Relaxed surfaces of Ca3MgO (Pm-3m)

Miller indices refer to the conventional cell with roughly a = 5.0 Å. A slab's termination, or an adsorbate's site, needn't be the most stable one. Unless it was free, the lattice is the bulk crystal's, which may come from another functional.

A (100) slab with Ca4 beyond the crystal's formula (16 Ca, 4 Mg and 4 O atoms), relaxed in r2SCAN:
24
Lattice="4.9593 0 0 0 9.9186 0 0 0 24.9386" pbc="T T F"
Ca 0 2.48 7.211
Ca 2.48 5.194 7.312
Ca 2.48 9.684 7.312
Ca 0 7.439 7.535
O 2.48 7.439 7.628
Mg 0 0.063 9.848
Mg 0 4.896 9.848
Ca 2.48 7.439 10.004
Ca 2.48 2.48 10.058
Ca 0 7.439 12.423
Ca 2.48 0 12.469
Ca 0 2.48 12.516
O 2.48 2.48 12.476
Ca 2.48 4.959 12.469
O 2.48 7.439 12.463
Ca 2.48 2.48 14.935
Ca 2.48 7.439 14.881
Mg 0 5.023 15.091
Mg 0 9.855 15.091
O 2.48 2.48 17.31
Ca 0 2.48 17.404
Ca 2.48 0.234 17.626
Ca 2.48 4.725 17.626
Ca 0 7.439 17.728

A (100) slab with Ca2Mg2 beyond the crystal's formula (14 Ca, 6 Mg and 4 O atoms), relaxed in r2SCAN:
24
Lattice="7.0135 0 0 0 7.0135 0 0 0 29.8979" pbc="T T F"
Ca 5.269 3.499 9.454
Mg 5.167 7.007 9.69
Ca 1.605 1.785 9.842
Ca 1.605 5.224 9.84
O 0.307 3.504 10.112
Mg 0.009 0 12.356
Mg 3.484 3.507 12.364
Ca 6.998 3.507 12.413
Ca 3.542 0 12.552
O 3.507 0 14.949
Ca 1.725 1.773 14.927
O 0 3.507 14.949
Ca 1.724 5.242 14.927
Ca 5.29 1.772 14.971
Ca 5.288 5.24 14.971
Ca 3.472 0 17.346
Mg 7.004 0 17.542
Ca 0.016 3.507 17.485
Mg 3.53 3.506 17.534
O 6.707 3.509 19.786
Ca 5.409 1.79 20.058
Ca 5.408 5.229 20.056
Mg 1.846 0.007 20.208
Ca 1.745 3.514 20.444

A (100) slab with CaMg beyond the crystal's formula (7 Ca, 3 Mg and 2 O atoms), relaxed in r2SCAN:
12
Lattice="4.9593 0 0 0 4.9593 0 0 0 24.9386" pbc="T T F"
Mg 0 0 7.537
Ca 2.48 2.48 7.544
O 2.48 2.48 9.919
Ca 2.48 0 9.982
Ca 0 2.48 9.982
Mg 0 0 12.469
Ca 2.48 2.48 12.469
Ca 2.48 0 14.957
Ca 0 2.48 14.957
O 2.48 2.48 15.019
Mg 0 0 17.402
Ca 2.48 2.48 17.395

A (100) slab with Ca2 beyond the crystal's formula (14 Ca, 4 Mg and 4 O atoms), relaxed in r2SCAN:
22
Lattice="7.0135 0 0 0 7.0135 0 0 0 24.9386" pbc="T T F"
Ca 4.725 1.682 7.285
Ca 1.825 5.795 7.285
Ca 5.189 5.331 7.522
O 3.657 6.863 7.676
Mg 3.521 3.552 9.895
Mg 6.968 7 9.895
Ca 3.429 0.078 10.012
Ca 0.111 3.396 10.009
Ca 5.257 5.263 12.375
O 3.507 0 12.469
Ca 5.253 1.746 12.469
O 0 3.507 12.469
Ca 1.761 5.268 12.469
Ca 1.756 1.75 12.563
Ca 6.903 3.618 14.93
Ca 3.585 6.935 14.926
Mg 0.045 0.014 15.043
Mg 3.493 3.462 15.043
O 3.356 0.15 17.263
Ca 1.824 1.683 17.417
Ca 5.189 1.218 17.654
Ca 2.288 5.332 17.654

A (100) slab with Ca8Mg4 beyond the crystal's formula (14 Ca, 6 Mg and 2 O atoms), relaxed in r2SCAN:
22
Lattice="4.9593 0 0 0 9.9186 0 0 0 24.9386" pbc="T T F"
Ca 2.48 7.439 6.886
Ca 2.48 2.48 7.292
Mg 0 5.017 7.392
Mg 0 9.861 7.392
Ca 2.48 0.109 9.806
Ca 0 2.48 9.793
O 2.48 2.48 9.755
Ca 2.48 4.85 9.806
Ca 0 7.439 9.82
Ca 2.48 2.48 12.282
Mg 0 0 12.469
Mg 0 4.959 12.469
Ca 2.48 7.439 12.657
Ca 0 2.48 15.118
Ca 2.48 5.068 15.132
Ca 0 7.439 15.145
Ca 2.48 9.81 15.132
O 2.48 7.439 15.184
Mg 0 0.058 17.547
Mg 0 4.902 17.547
Ca 2.48 7.439 17.647
Ca 2.48 2.48 18.053

A (100) slab with Ca7Mg3 beyond the crystal's formula (10 Ca, 4 Mg and 1 O atoms), relaxed in r2SCAN:
15
Lattice="4.9593 0 0 0 4.9593 0 0 0 29.8979" pbc="T T F"
Ca 2.48 2.48 6.677
Mg 0 0 7.213
Ca 2.48 0 9.628
Ca 0 2.48 9.628
Mg 0 0 12.244
Ca 2.48 2.48 12.517
Ca 2.48 0 14.949
Ca 0 2.48 14.949
O 2.48 2.48 14.949
Ca 2.48 2.48 17.381
Mg 0 0 17.653
Ca 2.48 0 20.27
Ca 0 2.48 20.27
Mg 0 0 22.685
Ca 2.48 2.48 23.221

A (100) slab with Ca5Mg beyond the crystal's formula (8 Ca, 2 Mg and 1 O atoms), relaxed in r2SCAN:
11
Lattice="4.9593 0 0 0 4.9593 0 0 0 24.9386" pbc="T T F"
Ca 2.48 0 7.234
Ca 0 2.48 7.234
Mg 0 0 9.758
Ca 2.48 2.48 10.049
Ca 2.48 0 12.469
Ca 0 2.48 12.469
O 2.48 2.48 12.469
Ca 2.48 2.48 14.89
Mg 0 0 15.181
Ca 2.48 0 17.705
Ca 0 2.48 17.705
